Relaxed point defects in Ag2MgGeTe4 (I-4)

Each is one defect in a periodic cell, named by the atoms that it adds and removes. Nearby atoms may have rearranged, and its site needn't be the most stable one. Unless it was free, the lattice is the bulk crystal's, which may come from another functional.

Mg in place of one Te atom (Ag12Ge6Mg7Te23, charge -1, atomic moments summing to 0.6 μB), loosely relaxed in r2SCAN:
48
Lattice="3.204 -9.612 -6.2248 3.204 9.612 -6.2248 9.612 -3.204 6.2248" pbc="T T T"
Ag 6.432 -0.057 -12.374
Te 8.11 -1.44 -10.664
Ag 6.298 -3.121 -9.23
Ag 6.211 2.827 -8.83
Te 11.249 -1.499 -7.914
Te 8.048 -4.84 -7.764
Te 4.631 4.841 -7.661
Te 4.713 -1.377 -7.649
Mg 6.518 0.785 -6.781
Ag 9.597 -3.025 -6.286
Mg 6.423 -6.486 -6.191
Ag 3.357 -3.382 -6.159
Mg 12.888 -0.082 -6.21
Ag 9.847 3.5 -5.676
Te 7.793 -1.249 -5.23
Te 8.101 -8.233 -4.841
Te 11.141 -4.709 -4.672
Te 4.808 1.671 -4.65
Te 7.746 4.767 -4.592
Te 14.309 -1.799 -4.488
Te 11.347 1.547 -4.513
Te 4.807 -5.097 -4.361
Ge 6.492 -3.141 -3.334
Ag 9.457 -0.202 -3.302
Ag 9.641 -6.594 -3.202
Ge 12.698 -3.325 -3.064
Ag 3.215 -0.049 -3.09
Ge 6.258 3.192 -3.094
Ge 6.495 -9.388 -3.028
Ge 12.82 3.135 -3.025
Mg 5.643 -6.951 -2.105
Te 7.951 1.69 -1.763
Te 11.354 -8.138 -1.589
Te 7.868 -5.008 -1.63
Te 4.885 -1.766 -1.64
Te 11.091 -1.805 -1.628
Te 1.501 1.616 -1.601
Te 11.288 4.708 -1.567
Ag 6.599 -0.142 -0.218
Mg 9.6 -3.491 0.049
Mg 3.099 -3.052 0.025
Ag 12.59 -0.113 0.023
Mg 9.509 3.193 -0.003
Te 8.141 -1.613 1.533
Te 11.083 1.551 1.646
Te 11.22 -5.067 1.666
Ag 6.436 -3.279 3.043
Ge 9.616 -0.069 3.105

Mg in place of one Ag atom (Ag11Ge6Mg7Te24, charge +1), relaxed in r2SCAN:
48
Lattice="3.204 -9.612 -6.2248 3.204 9.612 -6.2248 9.612 -3.204 6.2248" pbc="T T T"
Ag 6.398 -3.207 -9.349
Mg 6.399 3.197 -9.334
Te 8.104 -4.871 -7.838
Te 4.711 -1.536 -7.823
Te 11.099 -1.524 -7.841
Te 8.09 1.513 -7.816
Te 4.715 4.894 -7.824
Mg 6.432 -6.425 -6.257
Ag 9.615 -3.212 -6.224
Mg 6.386 -0.028 -6.185
Ag 3.206 3.173 -6.223
Te 7.946 -8.102 -4.626
Te 4.887 -4.731 -4.623
Te 11.3 -4.706 -4.632
Te 7.937 -1.721 -4.61
Te 14.333 -1.703 -4.628
Te 4.883 1.693 -4.614
Te 11.285 1.678 -4.629
Te 7.946 4.702 -4.611
Te 4.865 8.1 -4.626
Ge 6.412 -9.617 -3.149
Ag 9.614 -6.394 -3.133
Ge 6.415 -3.197 -3.072
Ge 12.794 -3.218 -3.078
Ag 3.196 0.013 -3.12
Ag 9.589 0.01 -3.121
Ge 6.408 3.205 -3.104
Te 11.307 -8.078 -1.622
Te 7.926 -4.735 -1.599
Te 4.889 -1.669 -1.604
Te 11.294 -1.667 -1.609
Te 1.503 1.685 -1.61
Te 7.912 1.68 -1.598
Te 11.312 4.725 -1.613
Mg 9.605 -9.597 -0.04
Ag 6.415 -6.398 0
Ag 12.798 -6.421 0.002
Mg 3.235 -3.194 0.032
Mg 9.611 -3.195 0.012
Ag 0.018 -0.005 -0.018
Ag 6.412 -0.008 -0.002
Mg 9.624 3.193 0.001
Te 11.153 -4.898 1.601
Te 8.078 -1.511 1.608
Te 11.152 1.5 1.599
Ge 9.596 -6.392 3.076
Ag 6.407 -3.199 3.108
Ge 9.61 0.004 3.102

Ge in place of one Te atom (Ag12Ge7Mg6Te23, charge -2), loosely relaxed in r2SCAN:
48
Lattice="3.204 -9.612 -6.2248 3.204 9.612 -6.2248 9.612 -3.204 6.2248" pbc="T T T"
Ag 6.404 -0.035 -12.408
Ag 6.404 -3.17 -9.381
Ge 9.456 0.175 -9.146
Ag 6.598 3.132 -9.112
Te 11.116 -1.52 -7.895
Te 8.099 -4.876 -7.841
Te 4.663 -1.559 -7.817
Te 4.794 4.88 -7.809
Ge 8.032 1.53 -7.722
Mg 6.418 0.065 -6.348
Mg 6.468 -6.428 -6.186
Ag 9.628 -3.165 -6.238
Mg 12.751 -0.072 -6.205
Ag 3.259 3.196 -6.237
Mg 6.421 6.413 -6.165
Te 11.147 1.75 -4.824
Te 7.89 -1.644 -4.702
Te 7.933 -8.145 -4.596
Te 4.894 -4.754 -4.601
Te 11.279 -4.71 -4.623
Te 14.414 -1.645 -4.558
Te 4.869 1.653 -4.596
Te 7.979 4.682 -4.632
Te 4.931 8.127 -4.586
Ag 9.617 0.021 -3.24
Ag 9.597 -6.423 -3.137
Ge 6.445 -3.19 -3.139
Ge 12.837 -3.195 -3.127
Ag 3.19 -0.023 -3.083
Ge 12.775 3.126 -3.138
Ge 6.409 3.204 -3.13
Te 11.306 -1.633 -1.66
Te 11.269 -8.136 -1.596
Te 7.947 -4.715 -1.605
Te 4.915 -1.701 -1.587
Te 1.515 1.684 -1.569
Te 7.935 1.672 -1.624
Te 11.299 4.75 -1.613
Ag 6.244 -6.456 -0.238
Ag 12.786 -6.483 0.022
Mg 9.691 -3.218 -0.024
Ag 6.423 -0.003 0.013
Mg 9.616 3.232 -0.021
Te 11.158 -4.905 1.617
Te 8.136 -1.533 1.572
Te 11.142 1.502 1.584
Ag 6.412 -3.178 3.08
Ge 9.621 -0.006 3.12

Ge in place of one Te atom (Ag12Ge7Mg6Te23, charge -1, atomic moments summing to 0.5 μB), relaxed in r2SCAN:
48
Lattice="3.204 -9.612 -6.2248 3.204 9.612 -6.2248 9.612 -3.204 6.2248" pbc="T T T"
Ag 6.408 -0.048 -12.411
Ag 6.412 -3.166 -9.382
Ge 9.497 0.164 -9.198
Ag 6.491 3.143 -9.135
Te 11.097 -1.501 -7.86
Te 8.104 -4.877 -7.85
Te 4.666 -1.574 -7.805
Te 4.729 4.901 -7.787
Ge 8.104 1.563 -7.749
Mg 6.381 0.1 -6.382
Mg 6.466 -6.431 -6.205
Ag 3.199 -3.306 -6.173
Ag 9.622 -3.192 -6.237
Mg 12.796 -0.068 -6.203
Ag 3.223 3.179 -6.221
Mg 6.429 6.413 -6.175
Te 11.222 1.752 -4.78
Te 7.883 -1.655 -4.723
Te 7.95 -8.141 -4.615
Te 4.898 -4.788 -4.556
Te 11.283 -4.714 -4.628
Te 4.868 1.662 -4.601
Te 7.979 4.669 -4.646
Te 4.939 8.123 -4.595
Te 14.407 -1.697 -4.539
Ag 9.615 0.024 -3.242
Ag 9.6 -6.421 -3.142
Ge 6.425 -3.169 -3.136
Ge 12.816 -3.221 -3.103
Ag 3.174 -0.01 -3.092
Ge 6.413 3.202 -3.132
Ge 12.787 3.173 -3.137
Te 11.295 -1.644 -1.656
Te 11.278 -8.121 -1.594
Te 7.951 -4.682 -1.626
Te 4.907 -1.683 -1.598
Te 1.5 1.68 -1.567
Te 7.942 1.671 -1.635
Te 11.297 4.746 -1.617
Ag 6.324 -6.461 -0.233
Mg 9.667 -3.195 -0.006
Ag 6.438 -0.005 -0.006
Mg 9.62 3.213 -0.016
Te 11.16 -4.913 1.6
Te 8.111 -1.525 1.597
Te 11.14 1.503 1.601
Ag 6.387 -3.189 3.092
Ge 9.616 -0.004 3.126

Ge in place of one Ag atom (Ag11Ge7Mg6Te24, charge +3), relaxed in r2SCAN:
48
Lattice="3.204 -9.612 -6.2248 3.204 9.612 -6.2248 9.612 -3.204 6.2248" pbc="T T T"
Ag 6.341 -3.231 -9.371
Te 8.057 -4.861 -7.857
Te 10.988 -1.535 -7.887
Te 4.728 4.838 -7.852
Te 4.749 -1.567 -7.801
Te 8.049 1.592 -7.759
Ag 9.556 -3.224 -6.218
Ag 3.237 3.163 -6.234
Mg 6.444 -6.362 -6.141
Mg 6.386 -0.003 -6.141
Te 14.417 -1.726 -4.69
Te 4.77 8.151 -4.664
Te 7.967 -8.112 -4.631
Te 4.87 -4.689 -4.619
Te 11.271 -4.717 -4.649
Te 7.943 -1.701 -4.595
Te 4.853 1.707 -4.552
Te 11.296 1.717 -4.584
Te 7.946 4.718 -4.574
Ge 6.37 -9.452 -3.077
Ag 3.244 -6.409 -3.143
Ag 9.585 -6.372 -3.119
Ge 12.825 -3.334 -3.092
Ge 6.414 -3.202 -3.101
Ag 3.227 -0.05 -3.099
Ag 9.598 0.002 -3.129
Ge 6.409 3.21 -3.067
Te 11.401 -1.66 -1.699
Te 11.276 -8.077 -1.624
Te 7.912 -4.73 -1.601
Te 4.923 -1.671 -1.586
Te 1.488 1.599 -1.578
Te 7.958 1.703 -1.588
Te 11.338 4.784 -1.565
Mg 9.522 -9.589 -0.105
Mg 3.25 -3.249 -0.058
Mg 9.667 -3.19 -0.097
Ag 6.427 -6.382 0.029
Ag 12.815 -6.446 -0.025
Ag 6.446 0.009 -0.022
Mg 9.618 3.139 0.127
Te 11.197 -4.867 1.549
Te 8.056 -1.583 1.549
Te 11.156 1.377 1.642
Ge 9.742 -6.411 3.046
Ag 6.383 -3.162 3.116
Ge 9.469 -0.029 3.073
Ge 9.61 -3.199 6.2

Ge in place of one Ag atom (Ag11Ge7Mg6Te24, charge +2, atomic moments summing to 0.7 μB), relaxed in r2SCAN:
48
Lattice="3.204 -9.612 -6.2248 3.204 9.612 -6.2248 9.612 -3.204 6.2248" pbc="T T T"
Ag 6.392 -3.223 -9.343
Ge 6.403 3.211 -9.281
Te 8.094 -4.869 -7.823
Te 4.72 -1.552 -7.799
Te 11.11 -1.53 -7.828
Te 8.123 1.496 -7.833
Te 4.664 4.919 -7.843
Mg 6.433 -6.463 -6.26
Ag 9.631 -3.232 -6.229
Mg 6.367 -0.021 -6.164
Te 11.261 1.683 -4.652
Te 7.973 -8.108 -4.635
Te 4.863 -4.741 -4.616
Te 11.326 -4.687 -4.627
Te 7.931 -1.748 -4.634
Te 14.381 -1.689 -4.594
Te 4.869 1.703 -4.612
Te 7.938 4.704 -4.583
Te 4.858 8.083 -4.625
Ge 6.454 -9.651 -3.186
Ag 9.618 -6.384 -3.131
Ag 3.196 0.022 -3.118
Ag 9.575 0.004 -3.141
Ge 6.393 3.197 -3.088
Ge 6.417 -3.185 -3.048
Ge 12.795 -3.228 -3.031
Te 11.32 -8.069 -1.647
Te 7.926 -4.741 -1.604
Te 4.882 -1.66 -1.606
Te 11.284 -1.654 -1.616
Te 1.501 1.681 -1.622
Te 7.91 1.666 -1.606
Te 11.305 4.731 -1.599
Mg 9.629 -9.567 -0.046
Ag 6.381 -6.375 -0.005
Ag 12.774 -6.432 0.012
Mg 3.254 -3.195 0.036
Mg 9.606 -3.188 0.007
Ag 0.037 0.003 -0.018
Ag 6.426 -0.019 -0.007
Ag 12.821 -0.035 -0.013
Mg 9.609 3.179 0.001
Te 11.15 -4.882 1.596
Te 8.077 -1.513 1.613
Te 11.16 1.502 1.586
Ge 9.551 -6.35 3.033
Ag 6.417 -3.197 3.105
Ge 9.622 0.004 3.089

Ge in place of one Mg atom (Ag24Ge13Mg11Te48, charge +2), relaxed in r2SCAN:
96
Lattice="-9.612 -9.612 -6.2248 9.612 -9.612 -6.2248 6.408 -6.408 12.4495" pbc="T T T"
Ag -0.054 -15.996 -9.31
Te 1.607 -17.75 -7.764
Te 4.683 -14.386 -7.825
Te -1.714 -14.314 -7.803
Ag 3.181 -16.044 -6.214
Mg -0.012 -12.783 -6.216
Mg 6.396 -12.839 -6.232
Ag -3.231 -9.605 -6.199
Te -1.481 -17.608 -4.678
Te 4.913 -17.507 -4.624
Te 1.539 -14.496 -4.625
Te 7.94 -14.48 -4.582
Te -7.958 -11.157 -4.631
Te -1.54 -11.102 -4.605
Te 4.921 -11.101 -4.592
Te -4.933 -8.11 -4.567
Te 1.531 -8.105 -4.622
Te 7.954 -8.084 -4.637
Ag 3.201 -19.196 -3.163
Ge 0.092 -16.022 -3.096
Ge 6.419 -16.004 -3.09
Ag -3.189 -12.836 -3.128
Ag 3.22 -12.794 -3.107
Ag 9.649 -12.844 -3.079
Ge -6.409 -9.707 -3.121
Ge 0.001 -9.606 -3.108
Ge 6.393 -9.517 -3.121
Ag -3.202 -6.42 -3.106
Ag 3.169 -6.38 -3.119
Te 4.862 -20.884 -1.65
Te 1.546 -17.569 -1.587
Te 7.897 -17.571 -1.601
Te -1.504 -14.544 -1.644
Te 4.92 -14.45 -1.598
Te -4.873 -11.15 -1.594
Te 1.494 -11.155 -1.614
Te -1.498 -8.076 -1.597
Te 4.859 -8.073 -1.596
Te 1.486 -4.731 -1.591
Te 7.991 -11.09 -1.542
Mg 3.19 -22.396 -0.01
Ag 6.398 -19.267 0
Mg 9.611 -16.065 -0.003
Mg 3.24 -15.997 0.025
Ag -6.409 -12.807 -0.027
Ag -0.009 -12.837 -0.015
Ag 6.439 -12.799 0.026
Mg -3.172 -9.6 0.01
Mg 3.162 -9.629 0.007
Ge 9.607 -9.617 0.004
Ag -0.017 -6.395 0.025
Ag 6.418 -6.445 -0.015
Mg 3.224 -3.24 -0.013
Te 11.089 -11.249 1.531
Te 8.068 -20.771 1.633
Te 1.669 -20.728 1.618
Te 4.737 -17.74 1.609
Te 11.128 -17.75 1.611
Te 8.062 -14.36 1.606
Te -4.772 -14.317 1.599
Te 1.663 -14.34 1.609
Te -1.681 -11.34 1.593
Te 4.693 -11.328 1.589
Te 1.662 -7.916 1.613
Te 4.761 -4.935 1.606
Ge 3.182 -19.208 3.12
Ge 9.598 -19.244 3.121
Ag -0.023 -16.024 3.115
Ag 6.377 -16.046 3.141
Ag 12.8 -16.034 3.101
Ge -3.227 -12.82 3.103
Ge 3.18 -12.835 3.122
Ge 9.514 -12.825 3.124
Ag 6.372 -9.651 3.08
Ag -0.013 -9.631 3.113
Ge 3.217 -6.437 3.103
Te 1.678 -17.686 4.627
Te 8.123 -17.693 4.634
Te 4.689 -14.351 4.636
Te -1.723 -14.341 4.618
Te 11.117 -14.302 4.571
Te 1.691 -11.294 4.626
Te 8.075 -11.259 4.629
Te 4.739 -7.958 4.598
Te 1.711 -4.926 4.638
Ag 9.634 -16.011 6.225
Mg -0.016 -12.822 6.217
Mg 6.382 -12.825 6.243
Ag 3.211 -9.614 6.214
Ag 9.6 -9.601 6.248
Mg 6.39 -6.412 6.229
Te 4.867 -11.12 7.839
Te 7.91 -8.102 7.836
Ge 6.393 -9.619 9.342
Te 4.872 -8.097 10.843
Ag 6.399 -6.427 12.43

One Ag vacancy (Ag23Ge12Mg12Te48, charge -1), relaxed in r2SCAN:
95
Lattice="-9.612 -9.612 -6.2248 9.612 -9.612 -6.2248 6.408 -6.408 12.4495" pbc="T T T"
Ag -0.075 -16.155 -9.48
Te 1.709 -17.706 -7.868
Te -1.668 -14.384 -7.896
Te 4.744 -14.317 -7.817
Mg 0.017 -19.234 -6.26
Ag 3.219 -16.037 -6.255
Mg -0.002 -12.852 -6.259
Mg 6.472 -12.739 -6.282
Ag -3.18 -16.02 -6.242
Te -7.999 -10.907 -4.802
Te 8.03 -8.341 -4.799
Te -1.514 -17.548 -4.629
Te 4.905 -17.52 -4.619
Te 1.529 -14.531 -4.633
Te 7.937 -14.484 -4.623
Te -1.519 -11.137 -4.645
Te 4.886 -11.145 -4.613
Te -4.869 -8.1 -4.617
Te 1.527 -8.124 -4.636
Ag 9.715 -12.695 -3.254
Ge -6.418 -9.652 -3.167
Ge 6.444 -9.599 -3.166
Ag 3.211 -19.215 -3.122
Ge -0.004 -16.029 -3.117
Ge 6.43 -16.005 -3.11
Ag -3.206 -12.821 -3.129
Ag 3.206 -12.835 -3.12
Ge -0.001 -9.629 -3.122
Ag -3.207 -6.409 -3.116
Ag 3.225 -6.421 -3.136
Te 4.896 -20.893 -1.617
Te 1.514 -17.544 -1.605
Te 7.933 -17.534 -1.585
Te -1.513 -14.499 -1.607
Te 4.902 -14.501 -1.589
Te -4.906 -11.153 -1.616
Te 1.51 -11.152 -1.607
Te 7.933 -11.15 -1.639
Te -1.507 -8.102 -1.604
Te 4.926 -8.095 -1.628
Te 1.533 -4.759 -1.622
Mg 3.302 -22.485 0.045
Ag 0.006 -19.225 0.018
Ag 6.428 -19.24 0.009
Mg 3.187 -16.01 0.021
Mg 9.668 -16.012 0
Ag 0.009 -12.833 0.016
Ag 6.437 -12.811 -0.007
Mg -3.209 -9.634 -0.003
Mg 3.22 -9.611 -0.021
Ag -0.006 -6.405 0.007
Mg 3.135 -3.174 0.045
Te 1.714 -20.761 1.575
Te 8.112 -20.761 1.6
Te 4.722 -17.724 1.599
Te -4.721 -14.333 1.635
Te 8.121 -14.326 1.604
Te -1.677 -11.319 1.618
Te 4.722 -11.322 1.598
Te 11.146 -11.309 1.598
Te 1.692 -7.927 1.605
Te 4.725 -4.897 1.577
Te 11.181 -17.692 1.654
Te 1.645 -14.351 1.666
Ge 3.194 -19.237 3.11
Ge 9.629 -19.239 3.099
Ag 6.421 -16.023 3.095
Ge 3.195 -12.82 3.123
Ge 9.645 -12.827 3.127
Ag 0 -9.615 3.126
Ag 6.414 -9.626 3.111
Ge 3.222 -6.408 3.104
Ag 12.957 -16.116 3.247
Ag -0.129 -15.94 3.243
Ge -3.174 -12.842 3.158
Te 1.669 -17.725 4.614
Te 8.111 -17.716 4.609
Te 4.719 -14.347 4.617
Te 11.166 -14.347 4.628
Te 1.682 -11.311 4.643
Te 8.117 -11.3 4.624
Te 4.721 -7.937 4.627
Te 1.691 -4.854 4.56
Te -1.914 -14.426 4.791
Ag 3.183 -16.038 6.207
Ag 9.633 -16.032 6.209
Mg -0.044 -12.9 6.172
Mg 6.406 -12.812 6.231
Ag 3.195 -9.611 6.239
Ag 3.215 -3.238 6.23
Mg 6.418 -6.417 6.256
Te 4.888 -11.114 7.841
Te 7.945 -8.115 7.859
Ge 6.396 -9.605 9.381
Te 5.141 -8.014 11.007
